Relaxed structures: HgBr3

In HgBr3, every Br atom was replaced by Cl or I. Each began in the structure of HgBr3, and the atoms and the lattice relaxed within its symmetry.

HgCl3 (C2), unstable to distortion according to a learned potential, relaxed in PBEsol (our DFT code) (doubtful):
{"group": "C2", "cell": {"a": 11.05, "b": 6.353, "c": 8.137, "beta": 118.35}, "sites": [["Cl", "2a", 0, 0.7523, 0], ["Cl", "2b", 0, 0.7443, 0.5], ["Cl", "4c", 0.1053, 0.2497, 0.8271], ["Cl", "4c", 0.2336, 0.7491, 0.6348], ["Hg", "4c", 0.2023, 0.9957, 0.1006]]}

HgI3 (C2), relaxed in PBEsol (our DFT code) (doubtful):
{"group": "C2", "cell": {"a": 12.798, "b": 6.683, "c": 9.194, "beta": 120.91}, "sites": [["Hg", "4c", 0.1857, 0.9997, 0.0795], ["I", "2a", 0, 0.7221, 0], ["I", "2b", 0, 0.7458, 0.5], ["I", "4c", 0.1068, 0.2573, 0.8019], ["I", "4c", 0.2371, 0.2519, 0.3555]]}

HgI3 (C2), relaxed in LDA (GPAW) (doubtful: it relaxed to a cell whose proportions differ from the given one's by over 8%):
{"group": "C2", "cell": {"a": 12.278, "b": 6.674, "c": 8.384, "beta": 119.15}, "sites": [["Hg", "4c", 0.1836, 0.9953, 0.0784], ["I", "2a", 0, 0.7084, 0], ["I", "2b", 0, 0.7536, 0.5], ["I", "4c", 0.1036, 0.254, 0.7812], ["I", "4c", 0.2319, 0.2626, 0.3655]]}

HgI3 (C2), relaxed in r2SCAN (our DFT code):
{"group": "C2", "cell": {"a": 13.023, "b": 6.939, "c": 9.223, "beta": 120.03}, "sites": [["Hg", "4c", 0.1882, 0.0011, 0.0815], ["I", "2a", 0, 0.7392, 0], ["I", "2b", 0, 0.7435, 0.5], ["I", "4c", 0.1135, 0.2532, 0.8057], ["I", "4c", 0.2418, 0.2472, 0.3586]]}

HgI3 (C2), relaxed in HSE06 (our DFT code) (doubtful: it relaxed to a cell whose proportions differ from the given one's by over 8%):
{"group": "C2", "cell": {"a": 13.773, "b": 6.737, "c": 10.608, "beta": 123.26}, "sites": [["Hg", "4c", 0.1895, 0.0077, 0.0812], ["I", "2a", 0, 0.7545, 0], ["I", "2b", 0, 0.7297, 0.5], ["I", "4c", 0.1186, 0.259, 0.8327], ["I", "4c", 0.2482, 0.2342, 0.3387]]}
